Relaxed point defects in Sb3TeBr7 (P3m1)

Each is one defect in a periodic cell, named by the atoms that it adds and removes. Nearby atoms may have rearranged, and its site needn't be the most stable one. Unless it was free, the lattice is the bulk crystal's, which may come from another functional.

Br in place of one Sb atom (Br36Sb14Te5, charge -2), relaxed in r2SCAN+rVV10:
55
Lattice="4.0555 -7.0243 6.4765 12.1665 7.0243 0 4.0555 7.0243 12.953" pbc="T T T"
Br 6.007 3.47 1.461
Te 12.26 6.884 1.77
Br 7.902 4.685 4.53
Br 1.87 1.509 4.615
Br 11.798 4.553 4.676
Br 10.091 1.122 4.765
Br 3.966 -2.269 4.875
Br 14.141 1.201 4.917
Br 6.039 1.254 4.907
Sb 10.058 -1.279 6.308
Sb 10.186 5.692 6.286
Sb 8.151 2.289 6.456
Sb 3.901 -4.632 6.693
Sb 5.954 -1.017 6.667
Br 14.028 5.98 6.849
Br 14.201 10.488 7.905
Br 12.244 -0.152 7.999
Br 10.259 3.404 8.009
Br 6.022 -3.414 8.133
Br 6.223 3.564 8.098
Te 12.179 7.022 8.122
Br 8.042 7.076 8.145
Te 8.294 -0.025 8.242
Br 4.565 0.292 8.375
Br 14.26 2.997 8.387
Br 8.26 4.554 11.025
Br 16.147 4.879 11.049
Br 10.197 8.089 11.157
Br 8.087 -2.239 11.347
Br 14.147 1.029 11.283
Br 4.139 4.635 11.27
Br 12.197 4.658 11.345
Br 14.194 8.199 11.299
Br 10.191 1.205 11.413
Br 6.199 1.263 11.41
Sb 16.263 2.319 12.661
Sb 6.094 5.919 12.824
Sb 12.199 9.307 12.829
Sb 10.182 5.845 12.932
Sb 6.154 -1.143 12.951
Sb 10.204 -1.062 13.054
Sb 8.119 2.358 13.065
Sb 14.175 5.81 13.057
Br 8.134 7.037 14.498
Br 14.135 10.47 14.451
Br 6.148 3.496 14.61
Br 14.119 3.586 14.581
Br 16.195 7.031 14.572
Br 10.16 3.629 14.656
Te 8.086 -0.007 14.842
Te 12.119 7.083 14.755
Br 16.366 4.623 17.422
Br 10.184 1.122 17.812
Br 12.162 4.672 17.765
Sb 18.289 5.865 19.373

Br in place of one Sb atom (Br36Sb14Te5, charge -4), relaxed in r2SCAN+rVV10:
55
Lattice="4.0555 -7.0243 6.4765 12.1665 7.0243 0 4.0555 7.0243 12.953" pbc="T T T"
Br 5.938 3.524 1.567
Te 12.191 7.013 1.745
Br 4.909 -3.011 4.302
Br 7.98 4.711 4.595
Br 1.971 1.319 4.689
Br 10.022 1.145 4.792
Br 11.955 4.526 4.81
Br 8.159 -2.292 4.878
Br 5.947 1.327 4.857
Br 13.99 1.264 4.932
Sb 12.299 9.103 6.341
Sb 9.972 -1.231 6.396
Br 14.949 5.362 6.416
Sb 14.163 -1.025 6.529
Sb 8.097 2.309 6.489
Sb 10.418 5.701 6.505
Sb 3.66 -4.235 6.619
Sb 5.55 -0.953 6.572
Br 14.21 10.512 8.006
Br 5.846 -3.297 8.113
Br 10.197 3.234 8.099
Br 6.202 3.644 8.121
Br 7.979 7.133 8.071
Te 8.009 -0.067 8.171
Br 12.245 -0.09 8.154
Te 12.267 7.017 8.2
Br 4.424 0.539 8.383
Br 14.099 2.97 8.61
Br 8.225 4.622 10.997
Br 16.2 4.933 11.093
Br 12.179 4.787 11.218
Br 7.997 -2.283 11.336
Br 10.087 1.159 11.292
Br 4.031 4.688 11.277
Br 10.085 8.271 11.286
Br 14.116 8.329 11.32
Br 14.225 0.895 11.368
Br 6.088 1.236 11.426
Sb 10.14 5.89 12.847
Sb 5.98 5.858 12.899
Sb 12.146 9.39 12.892
Sb 6.11 -1.192 12.964
Sb 10.219 -1.035 12.992
Sb 14.149 5.845 13.017
Sb 8.035 2.336 13.053
Br 10.386 3.507 14.229
Br 14.09 3.643 14.495
Br 14.12 10.531 14.52
Br 8.102 6.882 14.577
Br 16.143 7.023 14.586
Br 6.128 3.313 14.719
Te 12.081 7.071 14.736
Te 8.118 0.016 14.813
Br 16.198 4.628 17.462
Br 10.187 0.957 17.917

Br in place of one Sb atom (Br36Sb14Te5, charge +5, atomic moments summing to 0.7 μB), loosely relaxed in r2SCAN+rVV10:
55
Lattice="4.0555 -7.0243 6.4765 12.1665 7.0243 0 4.0555 7.0243 12.953" pbc="T T T"
Br 6.185 3.324 1.566
Br 10.093 3.398 1.685
Te 11.741 7.319 1.897
Br 4.039 -2.366 4.483
Br 5.899 1.057 4.58
Br 12.249 4.454 4.638
Br 8.63 4.981 4.713
Br 2.245 1.074 4.83
Br 9.932 1.131 4.88
Sb 6.034 -1.23 5.917
Sb 4.232 -4.637 6.173
Sb 10.013 -1.061 6.31
Sb 10.632 5.475 6.252
Sb 12.719 9.129 6.347
Sb 7.756 2.437 6.556
Br 6.034 -3.609 7.792
Br 13.8 5.755 7.839
Br 14.469 10.775 7.947
Br 11.821 -0.089 7.976
Br 8.068 7.159 8.047
Br 9.806 3.219 8.065
Br 5.978 3.757 8.081
Te 7.5 0.216 8.397
Br 4.967 0.191 8.451
Br 14.356 2.383 8.46
Te 12.203 7.039 9.428
Br 14.109 8.237 10.517
Br 7.646 5.009 11.089
Br 10.245 8.157 11.089
Br 8.05 -2.193 11.172
Br 16.329 4.059 11.201
Br 10.045 1.324 11.251
Br 12.209 4.465 11.3
Br 3.937 4.815 11.382
Br 6.057 1.525 11.462
Br 14.497 0.957 11.671
Sb 6.294 -1.151 12.795
Sb 8.114 2.398 12.866
Sb 10.322 5.691 12.95
Sb 10.299 -0.86 13.026
Sb 6.153 5.933 12.971
Sb 14.394 5.829 13.175
Sb 12.235 9.432 13.195
Br 8.202 6.994 14.385
Br 10.344 3.575 14.517
Br 6.075 3.734 14.498
Br 14.284 3.667 14.488
Br 16.147 7.073 14.626
Te 8.118 0.126 14.652
Te 12.211 6.971 14.743
Br 12.019 4.63 17.521
Br 10.139 1.283 17.631
Br 15.712 4.895 17.578
Br 18.068 8.091 17.694
Sb 18.176 6.003 19.264

Br in place of one Sb atom (Br36Sb14Te5, charge +3, atomic moments summing to 0.7 μB), relaxed in r2SCAN+rVV10:
55
Lattice="4.0555 -7.0243 6.4765 12.1665 7.0243 0 4.0555 7.0243 12.953" pbc="T T T"
Br 6.092 3.456 1.462
Te 11.763 7.147 1.984
Br 3.896 -2.553 4.455
Br 5.957 1.191 4.563
Br 8.539 4.882 4.621
Br 9.861 1.199 4.947
Br 2.095 0.976 5.039
Br 12.232 4.58 4.97
Sb 4.195 -4.702 6.006
Sb 5.952 -1.178 5.998
Sb 7.936 2.367 6.345
Sb 10.434 5.627 6.371
Sb 12.514 9.179 6.435
Sb 9.997 -1.278 6.635
Br 5.994 -3.438 7.733
Br 9.858 3.321 8.047
Br 14.218 5.657 8.022
Br 14.385 10.612 8.035
Br 11.771 -0.113 8.123
Br 5.967 3.816 8.111
Br 8.11 7.05 8.091
Te 7.49 0.127 8.255
Br 14.45 2.266 8.425
Br 4.966 0.427 8.465
Te 12.179 6.94 8.607
Br 16.36 4.441 11.088
Br 7.698 4.916 11.114
Br 10.288 8.211 11.107
Br 14.247 8.248 11.098
Br 8.095 -2.282 11.245
Br 9.918 1.411 11.278
Br 12.275 4.46 11.316
Br 3.902 4.829 11.368
Br 6.101 1.41 11.53
Br 14.282 1.002 11.637
Sb 12.319 9.258 12.66
Sb 10.436 5.664 12.821
Sb 6.274 -1.249 12.858
Sb 8.132 2.351 12.952
Sb 14.403 5.758 13.008
Sb 6.238 5.992 12.999
Sb 10.247 -1.022 13.111
Br 8.2 6.991 14.444
Br 14.255 10.536 14.413
Br 10.415 3.609 14.5
Br 5.9 3.888 14.53
Br 16.195 7 14.533
Br 14.278 3.654 14.553
Te 12.257 7.08 14.567
Te 8.151 0.061 14.743
Br 10.221 1.375 17.527
Br 11.948 4.767 17.608
Br 15.556 5.064 17.613
Br 18.211 8.153 17.646
Sb 18.235 5.845 19.36

Br in place of one Sb atom (Br36Sb14Te5, charge -1, atomic moments summing to 0.7 μB), loosely relaxed in r2SCAN+rVV10:
55
Lattice="4.0555 -7.0243 6.4765 12.1665 7.0243 0 4.0555 7.0243 12.953" pbc="T T T"
Br 6.11 3.577 1.571
Br 4.07 -0.046 1.683
Te 12.257 6.899 1.732
Br 8.206 4.766 4.494
Br 6.082 1.212 4.83
Br 10.147 1.175 4.773
Br 1.931 1.09 4.868
Br 12.089 4.724 4.904
Br 3.81 -2.189 5.039
Sb 10.19 5.752 6.226
Sb 10.114 -1.222 6.293
Sb 8.127 2.268 6.433
Sb 4.022 -4.655 6.513
Sb 5.999 -1.107 6.538
Br 12.291 -0.064 7.944
Br 14.155 10.482 7.856
Br 6.088 -3.494 8.05
Br 6.167 3.518 8.036
Br 10.181 3.52 7.961
Br 8.003 7.002 8.027
Br 13.616 6.084 8.098
Te 8.288 0.005 8.205
Br 4.529 0.181 8.169
Br 14.363 3.026 8.177
Te 11.601 7.448 8.326
Br 16.223 4.831 10.94
Br 8.262 4.557 11.038
Br 14.154 1.038 11.193
Br 8.087 -2.307 11.256
Br 6.192 1.227 11.343
Br 4.194 4.631 11.267
Br 12.117 4.738 11.313
Br 14.115 8.198 11.264
Br 10.19 1.177 11.368
Br 10.024 8.216 11.481
Sb 16.3 2.315 12.569
Sb 6.114 5.87 12.845
Sb 6.125 -1.152 12.864
Sb 14.142 5.833 12.937
Sb 12.19 9.363 12.917
Sb 10.137 -1.116 12.956
Sb 8.127 2.343 13.023
Sb 10.136 5.866 13.045
Br 14.106 3.549 14.439
Br 16.224 7 14.48
Br 14.228 10.509 14.451
Br 6.154 3.44 14.588
Br 10.123 3.556 14.673
Te 8.107 -0.071 14.759
Te 12.202 7.049 14.765
Br 16.321 4.57 17.417
Br 10.273 1.019 17.736
Br 12.293 4.637 17.718
Br 18.264 8.201 17.757
Sb 18.325 5.887 19.347

Br in place of one Sb atom (Br36Sb14Te5, charge -3, atomic moments summing to 0.7 μB), loosely relaxed in r2SCAN+rVV10:
55
Lattice="4.0555 -7.0243 6.4765 12.1665 7.0243 0 4.0555 7.0243 12.953" pbc="T T T"
Br 5.945 3.496 1.533
Te 12.158 7.091 1.749
Br 4.743 -2.807 4.297
Br 8.048 4.77 4.641
Br 2.013 1.5 4.651
Br 11.871 4.49 4.685
Br 9.981 1.12 4.768
Br 8.071 -2.315 4.896
Br 13.971 1.239 4.932
Br 5.918 1.332 4.88
Br 14.824 5.479 6.219
Sb 9.927 -1.261 6.387
Sb 10.455 5.659 6.447
Sb 12.429 9.139 6.398
Sb 14.125 -1.075 6.509
Sb 8.056 2.296 6.452
Sb 5.546 -0.952 6.607
Sb 15.783 2.642 6.673
Br 10.205 3.284 8.034
Te 12.676 6.735 8.012
Br 5.774 -3.299 8.118
Br 12.199 -0.116 8.127
Br 6.188 3.628 8.106
Br 8.048 7.129 8.113
Br 14.353 10.535 8.051
Te 7.993 -0.056 8.177
Br 4.395 0.445 8.474
Br 14.02 3.016 8.539
Br 8.158 4.64 11.018
Br 16.165 4.759 11.177
Br 10.216 8.197 11.151
Br 10.126 1.198 11.322
Br 4.05 4.729 11.306
Br 12.187 4.738 11.272
Br 14.165 8.278 11.341
Br 8.074 -2.22 11.351
Br 14.347 1.002 11.43
Br 6.109 1.233 11.442
Sb 10.169 5.889 12.859
Sb 6.002 5.969 12.884
Sb 12.173 9.345 12.862
Sb 6.176 -1.174 13.005
Sb 10.255 -0.999 13.037
Sb 8.049 2.377 13.026
Sb 14.179 5.795 13.061
Br 10.352 3.538 14.304
Br 8.123 7.021 14.514
Br 14.126 10.526 14.5
Br 6.114 3.427 14.641
Br 14.127 3.615 14.566
Br 16.173 7.009 14.6
Te 12.081 7.066 14.741
Te 8.122 0.056 14.831
Br 16.259 4.654 17.483
Br 10.098 1.117 17.915

Te in place of one Br atom (Br34Sb15Te6, charge -1), loosely relaxed in r2SCAN+rVV10:
55
Lattice="4.0555 -7.0243 6.4765 12.1665 7.0243 0 4.0555 7.0243 12.953" pbc="T T T"
Br 6.053 3.558 1.541
Te 12.157 7.008 1.807
Br 4.118 -2.389 4.582
Br 8.108 4.615 4.573
Br 8.085 -2.306 4.842
Br 10.1 1.216 4.847
Br 12.209 4.662 4.84
Br 2.011 1.183 4.856
Br 6.004 1.183 4.911
Sb 4.067 -4.742 6.459
Sb 6.096 -1.143 6.471
Sb 10.104 -1.137 6.463
Sb 8.093 2.338 6.47
Sb 10.202 5.874 6.488
Sb 14.129 5.872 6.472
Br 6.097 -3.534 8.04
Br 12.154 -0.022 8.047
Br 14.198 3.453 8.01
Br 8.19 7.016 8.046
Br 4.049 0.013 8.059
Br 10.102 3.479 8.053
Br 6.07 3.554 8.071
Br 14.182 10.545 8.059
Te 8.105 0.003 8.285
Te 12.178 6.882 8.313
Br 8.052 4.723 11.06
Te 16.214 4.685 11.097
Br 8.1 -2.329 11.346
Br 6.099 1.165 11.347
Br 10.16 1.184 11.328
Br 14.209 1.181 11.339
Br 4.027 4.673 11.317
Br 10.16 8.213 11.312
Br 14.188 8.158 11.333
Br 12.191 4.65 11.393
Sb 6.058 -1.186 12.916
Sb 16.223 2.384 12.914
Sb 14.239 5.833 12.932
Sb 14.227 12.859 12.936
Sb 10.104 -1.126 12.97
Sb 8.135 2.285 12.976
Sb 6.081 5.845 12.952
Sb 10.204 5.876 12.981
Sb 12.147 9.298 12.951
Br 6.11 3.477 14.546
Br 10.181 3.563 14.543
Br 8.062 6.987 14.543
Br 16.234 7.029 14.529
Br 14.206 10.528 14.521
Br 14.228 3.518 14.554
Te 8.235 0.064 14.8
Te 12.056 7.108 14.801
Br 16.207 4.755 17.533
Br 18.276 8.177 17.793
Br 10.206 1.149 17.86

Sb in place of one Br atom (Br34Sb16Te5, charge +2), relaxed in r2SCAN+rVV10:
55
Lattice="4.0555 -7.0243 6.4765 12.1665 7.0243 0 4.0555 7.0243 12.953" pbc="T T T"
Br 6.122 3.682 1.582
Br 4.207 -0.277 1.905
Te 11.981 6.854 1.995
Br 8.149 4.984 4.505
Br 6.224 1.272 4.613
Br 8.164 -2.234 4.845
Br 10.326 1.256 4.754
Br 3.746 -2.404 4.892
Br 14.384 1.196 4.922
Br 12.091 4.764 5.017
Br 2.133 1.015 5.068
Br 6.383 -5.095 6.071
Sb 7.999 2.373 6.156
Sb 10.231 -0.966 6.33
Sb 10.173 5.888 6.523
Sb 6.359 -1.398 6.746
Sb 14.235 5.911 6.71
Sb 15.732 2.35 6.924
Br 6.016 3.523 7.749
Br 12.232 -0.004 7.987
Br 7.712 6.994 7.99
Br 10.01 3.744 8.112
Br 14.215 10.653 8.063
Te 8.209 0.232 8.158
Br 13.576 3.336 8.153
Br 4.102 -0.099 8.251
Te 12.041 7.323 8.343
Sb 7.206 -3.682 8.508
Br 4.727 -3.528 9.465
Br 7.907 -2.365 10.932
Br 8.077 4.783 11.156
Br 6 1.216 11.288
Br 14.235 1.325 11.346
Br 10.081 1.355 11.265
Br 12.162 4.741 11.282
Br 14.13 8.264 11.311
Br 4.227 4.766 11.391
Br 10.015 8.141 11.49
Sb 10.099 -1.127 12.76
Sb 8.062 2.32 12.816
Sb 14.129 5.766 12.838
Sb 5.883 -1.151 12.906
Sb 16.198 2.371 12.919
Sb 12.159 9.299 12.853
Sb 14.265 12.755 12.964
Sb 10.119 5.775 13.066
Sb 6.027 5.905 13.199
Br 14.131 3.557 14.471
Br 16.255 7.02 14.539
Br 14.189 10.484 14.5
Te 7.928 -0.1 14.553
Br 10.053 3.383 14.555
Br 5.995 3.631 14.556
Te 12.352 6.927 14.703
Br 16.199 4.582 17.499

Sb in place of one Br atom (Br34Sb16Te5, charge +4), relaxed in r2SCAN+rVV10:
55
Lattice="4.0555 -7.0243 6.4765 12.1665 7.0243 0 4.0555 7.0243 12.953" pbc="T T T"
Br 10.038 3.589 1.577
Br 4.017 0.076 1.708
Br 6.062 3.467 1.789
Te 12.032 6.979 1.784
Sb 4.033 2.346 3.267
Br 3.89 -2.297 4.68
Br 6.102 1.098 4.718
Br 8.093 4.921 4.669
Br 1.919 1.264 4.779
Br 8.029 -2.323 4.93
Br 10.204 1.077 4.864
Br 14.09 1.34 4.877
Br 12.023 4.796 4.934
Sb 3.875 -4.774 6.347
Sb 10.049 -1.045 6.389
Sb 10.139 6.057 6.4
Sb 6.074 -1.139 6.544
Sb 14.054 -1.185 6.557
Sb 14.149 5.86 6.618
Sb 8.164 2.505 6.663
Br 4.025 0.001 8.121
Br 12.158 0.018 8.059
Br 6.163 3.541 8.099
Br 10.092 3.516 8.123
Br 7.891 7.149 8.117
Br 14.052 3.739 8.197
Br 14.157 10.575 8.156
Br 5.999 -3.387 8.297
Te 8.087 0.095 8.282
Te 12.121 7.29 8.307
Br 8.159 4.683 11.064
Br 8.044 -2.293 11.264
Br 5.908 1.137 11.35
Br 4.083 4.644 11.334
Br 12.041 4.72 11.311
Br 10.087 1.239 11.384
Br 14.135 1.252 11.39
Br 10.073 8.178 11.351
Br 14.132 8.25 11.373
Sb 7.986 2.361 12.938
Sb 5.843 5.792 12.91
Sb 10.128 5.797 12.872
Sb 14.165 5.846 12.934
Sb 12.133 9.293 12.854
Sb 5.923 -1.075 12.962
Sb 10.157 -0.985 12.996
Sb 16.19 2.532 13.123
Br 9.963 3.474 14.516
Br 5.956 3.57 14.516
Br 14.13 3.561 14.599
Br 16.152 7.022 14.564
Te 7.877 -0.007 14.724
Te 12.282 6.909 14.689
Br 16.143 4.562 17.532
Br 9.853 1.244 17.75

Sb in place of one Br atom (Br34Sb16Te5, charge -2), relaxed in r2SCAN+rVV10:
55
Lattice="4.0555 -7.0243 6.4765 12.1665 7.0243 0 4.0555 7.0243 12.953" pbc="T T T"
Br 6.011 3.594 1.524
Te 12.149 6.986 1.808
Br 4.148 -2.428 4.572
Br 8.097 4.579 4.554
Br 8.069 -2.281 4.833
Br 10.076 1.25 4.839
Br 12.248 4.656 4.826
Br 2.006 1.173 4.853
Br 5.954 1.168 4.928
Sb 4.071 -4.751 6.476
Sb 6.071 -1.132 6.478
Sb 10.095 -1.134 6.465
Sb 8.088 2.361 6.466
Sb 10.214 5.902 6.499
Sb 14.114 5.877 6.468
Br 14.209 3.398 8.013
Br 6.098 -3.546 8.063
Br 4.048 0.029 8.085
Br 12.14 -0.026 8.052
Br 10.066 3.442 8.057
Br 6.05 3.568 8.082
Br 8.253 7.031 8.051
Br 14.192 10.544 8.079
Te 8.092 0.008 8.284
Te 12.186 6.787 8.337
Sb 16.217 4.691 10.982
Br 8.025 4.742 11.051
Br 8.104 -2.319 11.349
Br 6.11 1.173 11.35
Br 10.161 1.181 11.322
Br 14.213 1.181 11.338
Br 4.004 4.67 11.305
Br 10.179 8.219 11.292
Br 14.177 8.151 11.324
Br 12.193 4.633 11.421
Sb 5.963 -1.231 12.863
Sb 16.23 2.492 12.87
Sb 14.336 5.782 12.891
Sb 12.142 9.278 12.936
Sb 14.223 12.841 12.926
Sb 10.084 -1.119 12.983
Sb 8.142 2.266 12.993
Sb 6.103 5.835 12.955
Sb 10.237 5.868 13.009
Br 16.237 7.062 14.539
Br 14.219 10.53 14.516
Br 6.119 3.455 14.558
Br 14.233 3.517 14.582
Br 10.229 3.596 14.56
Br 8.017 6.967 14.57
Te 8.318 0.109 14.832
Te 11.983 7.17 14.827
Br 16.19 4.803 17.518
Br 18.296 8.173 17.785
Br 10.251 1.138 17.891

Sb in place of one Br atom (Br34Sb16Te5, charge +3, atomic moments summing to 0.5 μB), relaxed in r2SCAN+rVV10:
55
Lattice="4.0555 -7.0243 6.4765 12.1665 7.0243 0 4.0555 7.0243 12.953" pbc="T T T"
Sb 10.011 5.808 0.094
Br 10.07 3.572 1.597
Br 3.997 0.093 1.694
Br 6.029 3.476 1.746
Te 12.047 6.991 1.782
Sb 4.002 2.358 3.244
Br 3.958 -2.322 4.653
Br 8.08 4.858 4.655
Br 6.04 1.112 4.793
Br 1.917 1.292 4.784
Br 8.013 -2.292 4.915
Br 10.186 1.107 4.864
Br 14.106 1.33 4.871
Br 12.033 4.8 4.93
Sb 3.882 -4.763 6.341
Sb 10.041 -1.037 6.38
Sb 10.15 6.081 6.408
Sb 6.046 -1.115 6.548
Sb 14.112 5.866 6.639
Sb 8.149 2.522 6.662
Br 12.157 -0.004 8.061
Br 6.134 3.549 8.099
Br 10.073 3.529 8.127
Br 7.915 7.162 8.113
Br 14.127 10.594 8.143
Br 4.002 -0.006 8.161
Br 14.042 3.698 8.171
Br 5.972 -3.386 8.328
Te 8.078 0.1 8.287
Te 12.12 7.229 8.29
Br 8.085 4.679 11.067
Br 8.034 -2.306 11.281
Br 4.08 4.65 11.322
Br 12.081 4.66 11.345
Br 10.124 8.181 11.333
Br 5.919 1.144 11.36
Br 10.079 1.227 11.367
Br 14.135 1.286 11.376
Br 14.156 8.207 11.366
Sb 7.979 2.351 12.931
Sb 5.858 5.797 12.897
Sb 10.193 5.776 12.897
Sb 14.277 5.754 12.92
Sb 12.158 9.225 12.858
Sb 5.873 -1.12 12.956
Sb 10.145 -0.974 13.008
Sb 16.166 2.646 13.051
Br 10.004 3.508 14.521
Br 5.971 3.565 14.517
Br 14.135 3.557 14.617
Br 16.14 7.017 14.563
Te 7.922 0.008 14.731
Te 12.226 6.937 14.694
Br 16.137 4.664 17.543
Br 9.903 1.24 17.772

Sb in place of one Br atom (Br34Sb16Te5, charge -1, atomic moments summing to 0.6 μB), loosely relaxed in r2SCAN+rVV10:
55
Lattice="4.0555 -7.0243 6.4765 12.1665 7.0243 0 4.0555 7.0243 12.953" pbc="T T T"
Br 6.039 3.587 1.55
Te 12.155 7.005 1.811
Br 4.086 -2.364 4.587
Br 8.156 4.628 4.567
Br 8.069 -2.291 4.838
Br 10.098 1.239 4.849
Br 12.242 4.677 4.84
Br 2.013 1.171 4.881
Br 5.989 1.191 4.939
Sb 4.071 -4.753 6.475
Sb 6.113 -1.141 6.482
Sb 10.125 -1.136 6.464
Sb 8.099 2.353 6.464
Sb 14.153 5.838 6.455
Sb 10.145 5.894 6.463
Br 12.148 -0.033 8.046
Br 14.141 3.472 8.028
Br 8.233 7.034 8.05
Br 6.114 -3.533 8.056
Br 6.053 3.546 8.08
Br 10.098 3.522 8.06
Br 14.142 10.454 8.082
Br 4.056 -0.066 8.156
Te 8.117 0.015 8.287
Te 12.169 6.991 8.276
Sb 16.231 4.645 10.946
Br 8.014 4.753 11.054
Br 10.158 1.174 11.335
Br 14.2 1.185 11.333
Br 4.016 4.661 11.301
Br 12.177 4.695 11.312
Br 14.201 8.106 11.336
Br 10.156 8.241 11.326
Br 8.101 -2.312 11.351
Br 6.088 1.098 11.367
Sb 5.966 -1.235 12.863
Sb 16.227 2.412 12.918
Sb 6.101 5.834 12.945
Sb 14.313 5.79 12.86
Sb 14.236 12.829 12.926
Sb 10.066 -1.127 12.997
Sb 8.156 2.265 13.004
Sb 10.22 5.874 12.986
Sb 12.132 9.278 12.974
Br 6.12 3.485 14.547
Br 10.222 3.583 14.543
Br 8.039 6.969 14.548
Br 16.202 7.04 14.512
Br 14.23 10.53 14.524
Br 14.247 3.454 14.565
Te 8.292 0.101 14.84
Te 12.015 7.125 14.816
Br 16.207 4.784 17.526
Br 18.309 8.177 17.787
Br 10.213 1.194 17.901
